Relaxed point defects in AgMg2InS4 (Cm)

Each is one defect in a periodic cell, named by the atoms that it adds and removes. Nearby atoms may have rearranged, and its site needn't be the most stable one. Unless it was free, the lattice is the bulk crystal's, which may come from another functional.

One S vacancy (Ag6In6Mg12S23, charge +2), loosely relaxed in r2SCAN:
47
Lattice="4.1405 -6.099 6.2819 4.1405 6.099 6.2819 -10.6558 -6.099 6.2532" pbc="T T T"
Mg 0.552 -0.004 3.049
In -2.129 -2.145 3.277
S -7.145 -4.071 4.316
S 0.191 -2.071 4.316
S -3.816 -2.079 4.971
Ag -3.154 -4.135 6.331
Ag -3.236 -0.022 6.318
Ag 4.17 -2.58 6.684
Ag 4.177 2.583 6.683
Mg 0.068 -6.099 6.835
Mg -7.498 -4.069 6.772
Mg -0.084 -2.014 6.8
Mg -0.082 2.012 6.799
S -8.49 -6.101 7.558
S -1.02 -4.093 7.587
S -1.11 0 7.573
S -5.264 -4.009 7.933
S 2.118 -2.005 8.017
S 2.123 1.993 8.013
S 2.313 -6.102 8.163
In -4.697 -6.102 8.936
In -5.247 -1.999 9.495
In 2.135 -0.004 9.541
In 2.007 -3.966 9.564
Mg -1.663 -8.196 9.903
Mg -1.664 -4.005 9.904
Mg 5.624 -2.039 9.883
Mg -1.718 -0.002 9.893
Mg 5.627 2.034 9.883
S -2.914 -6.101 10.571
S 4.33 -4.037 10.597
S -3.006 -2.032 10.599
S 4.414 -0.002 10.629
S -7.065 -10.114 11.077
S -7.069 -2.079 11.082
S 0.351 -0.014 11.172
S 0.321 -4.057 11.257
Ag 0.989 -2.005 12.605
Mg -3.291 -6.1 13.078
Mg -3.351 -2.032 13.056
S -4.32 -8.115 13.831
S -4.315 -4.084 13.831
S 3.122 -2.008 13.867
S -1.116 -2.092 14.211
S -1.108 -6.099 14.28
In -1.103 -4.1 15.773
Ag -2.331 -6.091 18.706

One S vacancy (Ag6In6Mg12S23, charge -2), loosely relaxed in r2SCAN:
47
Lattice="4.1405 -6.099 6.2819 4.1405 6.099 6.2819 -10.6558 -6.099 6.2532" pbc="T T T"
In -1.98 -2.083 3.168
Mg 1.711 -0.004 3.902
S -7.112 -4.092 4.382
S 0.318 -2.036 4.363
S 0.331 2.024 4.374
S -3.742 -2.086 4.89
Ag 3.717 -1.353 5.66
Ag 3.719 1.369 5.67
Ag 4.113 -6.099 6.295
Ag -3.289 -4.127 6.366
Mg 0.015 -2.002 6.839
Mg 0.011 2.013 6.844
Mg -0.029 -6.095 6.866
Mg -7.495 -4.036 6.901
S -1.088 -4.036 7.589
S -1.138 0.003 7.569
S -8.522 -6.108 7.699
S 2.299 -1.956 7.836
S 2.282 1.987 7.875
S 2.159 -6.094 8.037
S -5.272 -4.068 8.042
In 2.21 0 9.376
In 2.159 -3.984 9.455
In -5.224 -2.075 9.486
In -5.451 -6.116 9.826
Mg 5.716 -2.05 9.87
Mg -1.675 -0.008 9.926
Mg 5.72 2.041 9.866
Mg -1.682 -8.127 9.952
Mg -1.684 -4.085 9.953
S 4.457 -0.001 10.64
S -2.884 -6.108 10.682
S -2.973 -2.023 10.664
S 0.461 -0.01 11.077
S -6.99 -10.014 11.169
S 0.385 -4.05 11.183
S -6.992 -2.182 11.171
Ag 0.845 -6.118 12.545
Ag 0.853 -2.004 12.634
Mg -3.335 -6.104 13.12
Mg -3.354 -2.081 13.181
S -4.56 -8.104 13.722
S -4.571 -4.108 13.719
S 3.049 -2.053 13.87
S -1.128 -2.056 14.312
S -1.134 -6.108 14.353
In -1.081 -4.041 15.767

One S vacancy (Ag6In6Mg12S23, charge +1, atomic moments summing to 0.6 μB), relaxed in r2SCAN:
47
Lattice="4.1405 -6.099 6.2819 4.1405 6.099 6.2819 -10.6558 -6.099 6.2532" pbc="T T T"
Mg 0.564 -0.003 3.021
In -2.151 -2.147 3.248
S -7.115 -4.079 4.329
S 0.186 -2.074 4.289
S -3.842 -2.094 4.934
Ag -3.262 -0.02 6.259
Ag -3.189 -4.12 6.366
Ag 4.201 -2.534 6.579
Ag 4.209 2.54 6.577
Mg 0.056 -6.1 6.81
Mg -7.367 -4.058 6.819
Mg -0.078 -2.008 6.784
Mg -0.076 2.008 6.783
S -8.458 -6.101 7.544
S -1.125 0.001 7.548
S -0.997 -4.085 7.577
S -5.19 -4.097 8.03
S 2.143 -2 7.975
S 2.147 1.995 7.972
S 2.317 -6.101 8.137
In -5.205 -2.047 9.448
In 1.988 -3.957 9.532
In 2.149 -0.001 9.51
In -5.373 -6.103 9.648
Mg -1.746 -8.131 9.886
Mg -1.745 -4.073 9.888
Mg 5.647 -2.041 9.851
Mg -1.689 -0.002 9.895
Mg 5.65 2.037 9.854
S -2.963 -6.101 10.607
S 4.325 -4.03 10.569
S -2.974 -2.026 10.611
S 4.429 -0.001 10.602
S -7.048 -10.145 11.047
S -7.049 -2.06 11.04
S 0.299 -4.036 11.219
S 0.396 -0.013 11.155
Ag -6.415 -0.004 12.4
Ag 0.948 -2.015 12.645
Mg -3.229 -6.1 13.05
Mg -3.224 -2.043 13.102
S -4.309 -8.115 13.801
S -4.307 -4.084 13.805
S 3.141 -2.015 13.857
S -1.07 -6.1 14.288
S -1.047 -2.009 14.312
In -1.066 -4.056 15.732

One Mg vacancy (Ag6In6Mg11S24, charge -2), relaxed in r2SCAN:
47
Lattice="4.1405 -6.099 6.2819 4.1405 6.099 6.2819 -10.6558 -6.099 6.2532" pbc="T T T"
In -1.919 -2.031 3.255
S -7.135 -4.057 4.303
S 0.244 -2.087 4.376
S -3.8 -2.027 4.813
Ag -3.288 -4.05 6.265
Ag -10.508 -6.094 6.358
Mg -0.027 -6.1 6.823
Mg -7.463 -4.115 6.821
Mg -0.054 -2.039 6.784
Mg -0.053 2.04 6.783
S -1.133 -4.077 7.535
S -1.133 0.001 7.547
S -8.405 -6.099 7.604
S 2.151 -6.096 8.025
S -5.227 -4.06 8.013
S 2.15 -2.047 8.01
S 2.149 2.043 8.012
In -5.427 -6.103 9.518
In 2.223 -4.067 9.541
In -5.295 -2.042 9.49
In 2.163 -0.002 9.46
Mg -1.747 -8.108 9.865
Mg -1.748 -4.092 9.864
Mg 5.674 -2.094 9.925
Mg -1.731 -0.002 9.88
Mg 5.675 2.095 9.921
S -3.038 -6.1 10.585
S -2.996 -2.045 10.586
S 4.423 0.001 10.602
S 4.386 -4.014 10.658
S -7.159 -6.102 11.113
S 0.339 -4.076 11.094
S 0.371 -0.002 11.102
S -7.029 -10.189 11.16
S -7.029 -2.007 11.161
Ag -6.478 -8.031 12.509
Ag -6.481 -4.163 12.5
Ag 0.852 -2.053 12.547
Ag 0.856 -6.1 12.555
Mg -3.343 -6.1 13.074
Mg -3.324 -1.985 13.104
S -4.345 -8.144 13.833
S -4.347 -4.057 13.829
S 3.005 -2.023 13.818
S -1.12 -6.097 14.292
S -1.087 -2.042 14.291
In -1.154 -4.057 15.773

One Mg vacancy (Ag6In6Mg11S24, charge -1, atomic moments summing to 0.8 μB), relaxed in r2SCAN:
47
Lattice="4.1405 -6.099 6.2819 4.1405 6.099 6.2819 -10.6558 -6.099 6.2532" pbc="T T T"
In -1.893 -2.026 3.255
S -7.122 -4.054 4.319
S 0.263 -2.07 4.388
S 0.265 2.069 4.389
S -3.786 -2.021 4.809
Ag -3.299 -4.043 6.24
Ag -10.53 -6.1 6.271
Mg -0.039 -6.099 6.84
Mg -7.481 -4.113 6.826
Mg -0.067 -2.038 6.797
Mg -0.067 2.038 6.798
S -1.152 -4.076 7.533
S -8.463 -6.094 7.591
S -1.149 0 7.551
S 2.158 -6.1 8.014
S -5.24 -4.058 8.012
S 2.151 -2.043 8.019
S 2.152 2.039 8.017
In -5.371 -6.098 9.491
In 2.248 -4.079 9.539
In -5.246 -2.045 9.49
In 2.175 -0.001 9.473
Mg -1.737 -8.105 9.861
Mg -1.738 -4.092 9.861
Mg 5.651 -2.097 9.934
Mg -1.717 0 9.882
Mg 5.649 2.096 9.933
S -3.038 -6.099 10.6
S -2.982 -2.044 10.602
S 4.438 -0.001 10.618
S -7.165 -6.107 11.085
S 0.354 -4.084 11.091
S 0.382 -0.004 11.115
S -7.004 -10.145 11.184
S -7.005 -2.056 11.186
Ag -6.501 -8.005 12.484
Ag 0.847 -6.102 12.54
Ag -6.502 -4.204 12.476
Ag 0.843 -2.063 12.523
Mg -3.341 -6.095 13.088
Mg -3.344 -1.979 13.108
S -4.378 -8.135 13.835
S -4.382 -4.056 13.833
S 2.989 -2.023 13.815
S -1.126 -6.098 14.313
S -1.101 -2.039 14.292
In -1.104 -4.051 15.771

One In vacancy (Ag6In5Mg12S24, charge -3), relaxed in r2SCAN:
47
Lattice="4.1405 -6.099 6.2819 4.1405 6.099 6.2819 -10.6558 -6.099 6.2532" pbc="T T T"
In -2.078 -2.043 3.25
Mg 1.527 0.002 3.617
S -7.106 -4.083 4.327
S 0.22 -2.076 4.265
S -3.809 -2.059 4.902
S 2.809 -0.011 5.541
Ag -3.272 -0.007 6.303
Ag 4.113 6.073 6.306
Ag -3.329 -4.096 6.435
Mg -0.079 -6.096 6.824
Mg 0.111 -1.965 6.759
Mg 0.1 1.973 6.763
Mg -7.349 -4.054 6.864
S -8.527 -6.095 7.523
S -1.042 -4.001 7.535
S -1.072 0.001 7.543
S 2.12 -6.1 8.045
S -5.257 -4.088 8.062
S 2.218 -2.091 8.056
S 2.216 2.089 8.052
In -5.229 -2.104 9.402
In 2.151 -0.002 9.425
In 2.061 -4.057 9.53
Mg 5.684 -2.033 9.815
Mg 5.691 2.032 9.82
Mg -1.767 -8.053 9.9
Mg -1.766 -4.141 9.898
Mg -1.681 0.001 9.903
S -2.937 -6.096 10.61
S 4.356 -4.024 10.552
S -2.967 -2.014 10.609
S 4.422 0 10.602
S -7.034 -10.21 11.058
S -7.039 -2.017 11.052
S 0.431 -0.007 11.13
S 0.334 -4.052 11.185
Ag -6.431 -8.058 12.253
Ag -6.44 -4.159 12.279
Ag 0.802 -2.024 12.72
Mg -3.25 -6.096 12.981
Mg -3.208 -2.039 13.148
S -4.405 -8.118 13.728
S -4.403 -4.073 13.732
S 3.095 -2.09 13.817
S -1.101 -6.099 14.306
S -1.121 -2.01 14.353
In -1.088 -3.995 15.687

One In vacancy (Ag6In5Mg12S24, charge -2, atomic moments summing to 0.8 μB), relaxed in r2SCAN:
47
Lattice="4.1405 -6.099 6.2819 4.1405 6.099 6.2819 -10.6558 -6.099 6.2532" pbc="T T T"
In -2.076 -2.049 3.207
Mg 1.426 -0.003 3.486
S -7.087 -4.075 4.335
S 0.213 -2.07 4.275
S -3.783 -2.053 4.881
S 2.915 -0.007 5.305
Ag -3.364 -4.059 6.444
Mg -0.065 -6.099 6.826
Mg 0.02 -1.997 6.782
Mg 0.016 1.996 6.784
Mg -7.33 -4.07 6.856
S -8.573 -6.1 7.429
S -1.062 -4.033 7.547
S -1.102 -0.002 7.548
S 2.162 -6.102 8.006
S 2.199 -2.049 8.013
S 2.197 2.046 8.013
S -5.265 -4.115 8.091
In -5.188 -2.134 9.419
In 2.067 -4.056 9.487
In 2.153 -0.002 9.469
Mg -1.765 -8.039 9.91
Mg -1.759 -4.157 9.913
Mg 5.699 -2.055 9.856
Mg -1.669 0 9.914
Mg 5.696 2.049 9.856
S -2.95 -6.097 10.638
S 4.355 -4.035 10.559
S -2.946 -2.025 10.617
S 4.45 -0.004 10.602
S -7.009 -10.077 11.116
S -7.008 -2.128 11.119
S 0.364 -4.052 11.165
S 0.436 -0.001 11.157
Ag -6.413 -7.929 12.365
Ag -6.42 -4.28 12.368
Ag 0.827 -6.106 12.603
Ag 0.773 -2.042 12.724
Mg -3.224 -6.096 13
Mg -3.191 -2.031 13.138
S -4.385 -8.128 13.765
S -4.391 -4.068 13.765
S 3.077 -2.065 13.828
S -1.114 -6.101 14.369
S -1.126 -1.99 14.372
In -1.047 -3.97 15.699
Ag -2.428 -6.101 18.663

One interstitial S atom (Ag6In6Mg12S25, charge -2), loosely relaxed in r2SCAN:
49
Lattice="4.1405 -6.099 6.2819 4.1405 6.099 6.2819 -10.6558 -6.099 6.2532" pbc="T T T"
In -2.163 -1.988 3.292
Mg 1.522 0.171 3.52
S 0.168 -1.899 4.296
S -7.201 -4.145 4.543
S 0.312 2.208 4.731
S -3.935 -1.999 4.942
Ag -3.478 -4.098 6.265
Ag 4.062 2.073 6.342
Mg -0.295 -6.141 6.767
Mg -0.084 -1.967 6.799
Mg -7.771 -4.082 7.034
Mg -0.103 2.08 7.072
S -1.224 -4.01 7.37
S -7.621 -6.406 7.733
S -1.179 0.011 7.676
S 1.798 -6.27 7.959
S 4.682 -4.681 7.958
S -5.348 -3.961 8.016
S 2.109 -1.938 7.951
S 2.138 2.051 8.151
In 2.568 -4.122 9.233
In -5.561 -6.176 9.28
In -5.168 -2.028 9.48
In 2.094 -0.034 9.521
Mg -1.655 -4.177 9.725
Mg 5.562 2.149 9.796
Mg 5.681 -2.024 9.93
Mg -1.92 -8.136 10.002
Mg -1.721 -0.015 10.035
S -3.119 -6.043 10.523
S -2.875 -2.141 10.56
S 4.374 0.045 10.598
S 0.553 -4.179 10.75
S -7.184 -10 11.018
S -6.967 -2.009 11.092
S -7.103 -6.025 11.184
S 0.381 -0.131 11.234
Ag 0.953 -2.422 12.408
Ag 0.917 -5.935 12.513
Ag 7.944 -0.032 12.482
Ag -6.47 -8.052 12.576
Mg -3.22 -6.019 13.018
Mg -2.903 -2.325 13.035
S -4.374 -4.058 13.746
S -4.318 -7.914 13.855
S 2.862 -2.039 13.965
S -1.027 -6.084 14.299
S -0.773 -2.289 14.34
In -1.126 -4.161 15.886

One interstitial S atom (Ag6In6Mg12S25, charge -1, atomic moments summing to 0.7 μB), loosely relaxed in r2SCAN:
49
Lattice="4.1405 -6.099 6.2819 4.1405 6.099 6.2819 -10.6558 -6.099 6.2532" pbc="T T T"
In -2.126 -2.052 3.31
Mg 1.481 0.188 3.51
S 0.203 -1.905 4.302
S -7.168 -4.13 4.516
S 0.304 2.215 4.678
S -3.905 -2.022 4.939
Ag -3.456 -4.113 6.287
Ag 4.16 -2.006 6.317
Ag 4.082 2.043 6.3
Mg -0.261 -6.134 6.776
Mg -0.091 -1.964 6.808
Mg -7.734 -4.069 6.991
Mg -0.092 2.082 7.048
S -1.199 -4.019 7.394
S -7.726 -6.379 7.74
S -1.171 0.024 7.662
S 4.58 -4.595 7.915
S 1.879 -6.307 7.964
S -5.351 -3.969 8.021
S 2.103 -1.936 7.967
S 2.155 2.032 8.119
In -5.566 -6.167 9.283
In 2.468 -4.099 9.282
In -5.185 -2.015 9.471
In 2.092 -0.024 9.529
Mg -1.707 -4.167 9.735
Mg 5.6 2.143 9.831
Mg -1.885 -8.115 9.997
Mg 5.658 -1.968 9.953
Mg -1.698 -0.014 10.019
S -3.145 -6.054 10.529
S -2.906 -2.115 10.559
S 4.381 0.074 10.614
S 0.495 -4.204 10.791
S -7.079 -10.091 11.029
S -6.984 -1.99 11.128
S -7.109 -6.068 11.192
S 0.387 -0.136 11.242
Ag 0.979 -2.422 12.408
Ag 0.924 -5.985 12.521
Ag 7.996 -0.039 12.536
Mg -3.26 -6.016 13.019
Mg -2.951 -2.292 13.028
S -4.385 -4.043 13.77
S -4.325 -7.934 13.882
S 2.887 -2.029 13.956
S -1.049 -6.095 14.272
S -0.807 -2.238 14.297
In -1.047 -4.146 15.81

One interstitial Mg atom (Ag6In6Mg13S24, charge +2), relaxed in r2SCAN:
49
Lattice="4.1405 -6.099 6.2819 4.1405 6.099 6.2819 -10.6558 -6.099 6.2532" pbc="T T T"
In -1.953 -2.046 3.21
Mg 1.546 -0.042 3.675
S -7.082 -4.064 4.298
S 0.308 -2.054 4.36
S -3.716 -2.049 4.849
Ag -3.078 -4.077 6.26
Ag -3.264 -0.11 6.389
Ag 4.267 2.027 6.517
Mg -0.023 -6.088 6.84
Mg -7.223 -4.062 6.77
Mg -0.02 -2.044 6.84
Mg -0.018 2.033 6.77
S -8.625 -5.951 7.524
S -1.048 0.004 7.521
S -1.011 -4.065 7.693
Mg 4.378 -4.059 7.689
S 2.23 -6.023 8.039
S -5.085 -4.063 7.979
S 2.235 -2.115 8.037
S 2.18 2.031 7.995
In -5.175 -6.072 9.489
In -5.178 -2.055 9.491
In 2.191 0.01 9.491
In 1.774 -4.069 9.597
Mg -1.648 -8.141 9.859
Mg -1.649 0.011 9.859
Mg -1.78 -4.066 10.001
Mg 5.689 -1.992 9.962
Mg 5.742 2.034 10.002
S 4.318 -4.067 10.387
S 4.45 0.023 10.642
S -2.974 -6.152 10.67
S -2.974 -1.979 10.669
S -7.012 -5.879 11.055
S -7.011 -2.249 11.064
S 0.426 -0.001 11.128
S -6.947 -10.162 11.282
S 0.226 -4.081 11.383
Ag -6.575 -7.854 12.358
Ag -6.584 -0.27 12.37
Ag 0.877 -1.954 12.656
Mg -3.346 -6.145 13.131
Mg -3.343 -1.981 13.131
S -4.485 -8.273 13.809
S 3.091 -2.037 13.8
S -4.249 -4.062 13.942
S -1.15 -6.122 14.337
S -1.143 -2.007 14.335
In -1.08 -4.064 15.784

One interstitial In atom (Ag6In7Mg12S24, charge +3), loosely relaxed in r2SCAN:
49
Lattice="4.1405 -6.099 6.2819 4.1405 6.099 6.2819 -10.6558 -6.099 6.2532" pbc="T T T"
In -2.124 -1.999 3.197
Mg 1.529 -0.207 3.615
S 0.162 -2.129 4.261
S -7.141 -4.148 4.371
S 0.618 1.911 4.532
S -3.797 -2.155 4.898
In 2.944 1.982 5.653
Ag -3.342 -0.091 6.242
Ag -3.25 -4.143 6.364
Ag 4.205 -2.401 6.431
Ag 4.232 -5.595 6.509
Mg -0.135 -6.226 6.71
Mg -0.156 -2.015 6.715
Mg -7.429 -4.153 6.817
Mg -0.301 1.967 6.844
S -8.443 -6.25 7.56
S -1.014 -4.127 7.634
S -1.231 -0.085 7.575
S 2.124 -6.169 7.89
S 2.108 -2.05 7.885
S -5.233 -4.142 8.047
S 2.017 1.986 7.981
In 1.308 -4.109 9.019
In -5.202 -2.043 9.378
In -5.151 -6.166 9.492
In 2.023 -0.115 9.458
Mg 5.425 -2.073 9.761
Mg 5.564 1.95 9.849
Mg -1.752 -8.214 9.947
Mg -1.751 -0.056 9.911
Mg -1.807 -4.11 9.983
S 4.29 -0.058 10.537
S -3.035 -2.075 10.626
S -2.976 -6.157 10.666
S -7.108 -10.169 10.982
S -7.139 -1.872 10.967
S -6.977 -6.298 11.184
S 0.323 -4.099 11.19
S 0.334 -0.005 11.15
Ag 0.952 -2.025 12.488
Mg -3.377 -6.132 13.097
Ag -5.931 -2.263 13.075
Mg -3.046 -2.138 13.121
S -4.323 -8.21 13.822
S -4.443 -4.055 13.775
S 2.987 -2.06 13.9
S -1.156 -6.111 14.252
S -0.943 -2.081 14.324
In -1.061 -4.128 15.772

One interstitial In atom (Ag6In7Mg12S24, charge +1), loosely relaxed in r2SCAN:
49
Lattice="4.1405 -6.099 6.2819 4.1405 6.099 6.2819 -10.6558 -6.099 6.2532" pbc="T T T"
In -2.03 -2.06 3.234
Mg 1.482 0.024 3.579
S 0.269 -2.019 4.305
S 0.285 2.06 4.367
S -3.787 -2.086 4.872
Ag -3.192 -0.006 6.164
Ag -3.135 -4.083 6.295
Ag 4.111 1.699 6.253
Ag 4.139 5.475 6.385
Mg -0.058 -6.088 6.81
Mg -7.268 -4.042 6.787
Mg -0.083 -1.937 6.782
Ag 4.236 -1.091 6.9
Mg -0.043 2.076 6.851
In 4.109 -3.932 7.022
S -8.506 -6.04 7.474
S -1.013 -4.014 7.534
S -1.133 0.067 7.551
S 2.14 -6.172 8.013
S -5.143 -4.075 8
S 2.171 2.034 8.031
S 2.059 -1.831 8.083
In -5.167 -6.114 9.444
In 2.179 -4.017 9.45
In -5.225 -2.015 9.451
In 2.004 0.116 9.628
Mg -1.694 -4.02 9.841
Mg 5.595 2.035 9.807
Mg -1.693 -8.103 9.867
Mg 5.672 -1.984 9.942
Mg -1.75 0.038 9.871
S -3.001 -10.111 10.593
S -2.945 -6.066 10.59
S -2.981 -2.007 10.59
S 4.35 0.026 10.61
S -7.047 -6.337 10.953
S -7.019 -2.369 11.044
S 0.395 -4.076 11.064
S 0.244 0.015 11.248
Ag 0.896 -2.099 12.519
Mg -3.178 -6.015 13.079
Mg -3.294 -2.021 13.057
S -4.402 -4.047 13.733
S 3.01 -2 13.818
S -4.213 -8.073 13.861
S -0.976 -6.121 14.214
S -1.094 -2.04 14.236
In -1.054 -4.072 15.665
S -2.925 -4.571 17.11

One interstitial In atom (Ag6In7Mg12S24, charge +2, atomic moments summing to 0.7 μB), relaxed in r2SCAN:
49
Lattice="4.1405 -6.099 6.2819 4.1405 6.099 6.2819 -10.6558 -6.099 6.2532" pbc="T T T"
In -2.145 -2.083 3.246
Mg 1.488 -0.169 3.604
S -7.184 -4.147 4.341
S 0.162 -2.126 4.286
S 0.59 1.939 4.517
S -3.837 -2.122 4.941
In 3.051 2.005 5.691
Ag -3.26 -0.048 6.24
Ag -3.199 -4.126 6.339
Ag 4.174 -2.332 6.422
Ag 4.212 -5.57 6.464
Mg -0.075 -6.259 6.736
Mg -0.104 -2.035 6.745
Mg -7.44 -4.136 6.798
Mg -0.21 1.939 6.863
S -8.462 -6.227 7.543
S -0.979 -4.156 7.613
S -1.191 -0.101 7.596
S 2.157 -6.226 7.934
S -5.239 -4.131 8.01
S 2.119 -2.067 7.957
S 1.99 1.898 8.145
In 1.391 -4.154 9.058
In -5.224 -2.007 9.326
In -5.203 -6.175 9.447
In 1.978 -0.159 9.587
Mg 5.509 -2.061 9.786
Mg 5.535 1.942 9.829
Mg -1.821 -4.115 9.932
Mg -1.758 -0.053 9.926
Mg -1.772 -8.212 9.953
S -3.009 -6.152 10.621
S -3.046 -2.079 10.578
S 4.294 -0.08 10.573
S -7.087 -1.659 10.864
S -7.144 -10.121 10.975
S -7.014 -6.383 11.086
S 0.288 -4.11 11.165
S 0.267 -0.065 11.266
Ag 1.008 -2.117 12.52
Mg -3.381 -6.114 13.07
Ag -5.992 -2.202 13.116
Mg -3.089 -2.128 13.079
S -4.333 -8.194 13.793
S -4.439 -4.045 13.763
S 3.028 -2.095 13.919
S -1.135 -6.073 14.176
S -0.972 -2.096 14.278
In -1.124 -4.128 15.741

S in place of one Ag atom (Ag5In6Mg12S25, charge +1), loosely relaxed in r2SCAN:
48
Lattice="4.1405 -6.099 6.2819 4.1405 6.099 6.2819 -10.6558 -6.099 6.2532" pbc="T T T"
In -2.054 -2.012 3.273
Mg 1.369 -0.003 3.566
S -7.126 -4.057 4.31
S 0.246 -2.054 4.374
S 0.254 2.056 4.373
S -3.817 -2.076 4.923
Ag -3.236 -4.112 6.325
Ag -3.258 -0.011 6.256
Ag 4.062 1.895 6.342
Ag 4.082 -1.903 6.362
Mg -7.455 -4.041 6.777
Mg 0.014 -6.097 6.917
Mg -0.05 -2.031 6.869
Mg -0.05 2.032 6.867
S -8.657 -6.096 7.409
S -1.129 0.001 7.546
S -1.098 -4.072 7.576
S -5.278 -4.094 7.992
S 2.203 -6.098 8.106
S 2.154 -2.041 8.07
S 2.152 2.039 8.071
In -5.18 -2.038 9.406
In -5.244 -6.102 9.495
In 2.139 -0.002 9.54
In 2.091 -4.085 9.556
Mg -1.707 -8.115 9.898
Mg -1.701 -4.078 9.9
Mg 5.619 -2.019 9.923
Mg -1.698 0.002 9.876
Mg 5.61 2.03 9.905
S -3.015 -6.095 10.629
S -2.982 -2.038 10.591
S 4.424 0.005 10.677
S -7.13 -6.111 11.016
S -6.967 -10.133 11.129
S -6.95 -2.036 11.149
S 0.33 -4.039 11.205
S 0.352 -0.006 11.155
Ag 0.91 -2.004 12.602
Mg -3.339 -6.094 13.108
Mg -3.315 -2.051 13.057
S -4.39 -8.135 13.848
S -4.403 -4.055 13.828
S 3.045 -2.025 13.859
S -1.125 -6.09 14.269
S -1.135 -2 14.261
In -1.043 -4.045 15.689
S -2.068 -6.088 18.188

S in place of one Mg atom (Ag6In6Mg11S25, charge -2), relaxed in r2SCAN:
48
Lattice="4.1405 -6.099 6.2819 4.1405 6.099 6.2819 -10.6558 -6.099 6.2532" pbc="T T T"
In -2.013 -2.062 3.339
S 0.147 -2.095 4.442
S -3.905 -2.033 4.864
Ag 3.746 -6.016 6.266
Ag -3.289 -4.062 6.273
Ag -3.321 -0.047 6.343
Ag 4.181 2.091 6.417
Ag 4.253 -2.124 6.504
S -8.552 -5.98 6.704
Mg -7.276 -3.966 6.738
Mg -0.042 -6.077 6.811
Mg -0.085 -2.042 6.843
Mg -0.065 2.024 6.808
S -1.155 -4.084 7.562
S -1.153 0 7.576
S 2.068 -6.103 8.125
S -5.192 -4.068 8.073
S 2.112 -2.069 8.077
S 2.108 2.051 8.067
S -8.142 -6.304 8.781
In 2.159 -0.003 9.491
In -5.622 -6.121 9.564
In 2.175 -4.06 9.624
In -5.27 -2.042 9.553
Mg -1.799 -8.037 9.817
Mg -1.791 -4.13 9.886
Mg -1.739 -0.023 9.906
Mg 5.628 2.169 9.91
Mg 5.647 -2.106 9.961
S -2.949 -10.115 10.511
S -3.107 -6.097 10.598
S -2.968 -2.078 10.619
S 4.434 0.02 10.599
S 4.357 -4.016 10.686
S -7.068 -10.052 11.107
S 0.286 -4.127 11.148
S 0.366 -0.014 11.13
S -7.063 -2.056 11.175
S -6.984 -6.152 11.542
Ag 0.907 -2.089 12.506
Mg -3.364 -6.086 13.065
Mg -3.224 -1.966 13.24
S 3.037 -2.01 13.799
S -4.239 -8.154 13.921
S -4.288 -4.024 13.868
S -1.142 -6.103 14.349
S -0.972 -2.035 14.297
In -1.138 -4.036 15.768

S in place of one Mg atom (Ag6In6Mg11S25, charge -4), loosely relaxed in r2SCAN:
48
Lattice="4.1405 -6.099 6.2819 4.1405 6.099 6.2819 -10.6558 -6.099 6.2532" pbc="T T T"
In -2.331 -2.02 2.977
Mg 1.627 -3.523 3.704
S -0.583 -2.837 4.415
S -4.025 -1.946 4.685
S 1.794 -1.179 4.851
S 3.599 -0.526 5.688
Ag -2.948 -3.903 6.142
Ag 4.052 1.883 6.163
Ag -3.298 -0.141 6.262
Mg 0.185 -1.928 6.619
Mg -0.029 -5.972 6.734
Mg -7.265 -3.937 6.708
Mg -0.232 2.044 6.724
S -8.286 -5.955 7.429
S -1.151 -0.043 7.503
S -5.02 -3.662 7.608
S -0.944 -3.96 7.665
S 1.967 2.024 7.814
S 2.175 -6.033 7.946
S 2.211 -2.058 8.182
In -5.24 -2.013 9.341
In 2.336 0.12 9.436
In -5.99 -5.765 9.497
In 2.141 -4.06 9.595
Mg -1.957 -7.906 9.787
Mg -1.728 -4.074 9.944
Mg -1.633 0.047 9.856
Mg 5.679 -2.087 9.954
S -2.951 -10.1 10.474
S 4.357 -3.999 10.647
S -2.954 -1.959 10.557
S 4.571 0.033 10.568
S -3.084 -5.956 10.664
S -6.986 -10.44 11.045
S 0.491 0.122 11.049
S -6.943 -2.109 11.094
S 0.355 -4.081 11.228
Ag 0.755 -1.93 12.533
Ag -6.318 -0.204 12.657
Ag -6.24 -8.898 12.796
Mg -3.338 -5.959 13.084
Mg -3.259 -1.951 13.06
S -4.458 -3.925 13.83
S 2.994 -1.909 13.759
S -4.227 -8.069 13.908
S -1.118 -6.021 14.243
S -1.115 -2.027 14.294
In -1.095 -4.007 15.685

S in place of one Mg atom (Ag6In6Mg11S25, charge -1, atomic moments summing to 0.7 μB), loosely relaxed in r2SCAN:
48
Lattice="4.1405 -6.099 6.2819 4.1405 6.099 6.2819 -10.6558 -6.099 6.2532" pbc="T T T"
In -2.009 -2.049 3.316
S 0.25 2.084 4.393
S 0.142 -2.104 4.45
S -3.889 -2.013 4.857
Ag 3.852 -6.037 6.312
Ag -3.329 -4.03 6.28
Ag -3.302 -0.026 6.332
Ag 4.169 -2.32 6.505
Mg -7.292 -3.837 6.73
Mg -0.064 -6.059 6.831
Mg -0.051 2.03 6.808
S -8.509 -5.902 6.926
Mg -0.121 -2.04 6.852
S -1.193 -4.074 7.569
S -1.153 0.018 7.583
S 2.139 2.05 8.05
S 2.08 -6.09 8.101
S -5.247 -4.051 8.089
S 2.092 -2.058 8.078
S -8.147 -6.453 8.935
In -5.501 -6.164 9.509
In 2.143 0.012 9.5
In 2.197 -4.064 9.622
In -5.238 -2.021 9.566
Mg -1.773 -8.032 9.815
Mg -1.775 -4.094 9.894
Mg -1.718 0.01 9.912
Mg 5.577 2.146 9.887
Mg 5.638 -2.063 9.995
S -2.97 -10.097 10.534
S -3.092 -6.081 10.6
S -2.967 -2.033 10.642
S 4.413 0.028 10.618
S -7.078 -10.139 11.058
S 0.304 -4.117 11.14
S 0.366 0.006 11.15
S -7.031 -2.056 11.202
S -6.933 -6.312 11.485
Ag -6.527 -4.152 12.491
Ag 0.944 -2.083 12.472
Mg -3.354 -6.016 13.073
Mg -3.229 -1.962 13.218
S -4.382 -3.982 13.82
S 3.044 -2.011 13.799
S -4.346 -8.055 13.903
S -1.149 -6.111 14.332
S -0.969 -2.055 14.25
In -1.117 -4.044 15.739
